Relaxed point defects in TbAl3 (R-3m)

Each is one defect in a periodic cell, named by the atoms that it adds and removes. Nearby atoms may have rearranged, and its site needn't be the most stable one. Unless it was free, the lattice is the bulk crystal's, which may come from another functional.

One interstitial H atom (Al9HTb3), relaxed in r2SCAN with the lattice free:
13
Lattice="3.0692 -5.4317 0.0055 -9.3077 5.3738 -0.011 -15.5191 8.96 -6.9377" pbc="T T T"
Al -17.07 6.209 -6.879
Al -13.959 6.216 -6.873
Al -18.59 8.943 -6.878
Al -10.652 2.503 -4.609
Al -12.363 5.603 -4.619
Al -17.261 7.867 -4.624
Tb -15.469 5.284 -4.416
Tb -3.155 -1.825 -2.372
H -5.314 -0.578 -2.27
Al -7.985 0.964 -2.24
Al -4.396 1.069 -2.241
Al -9.351 3.234 -2.246
Tb -6.183 -0.077 -0.005
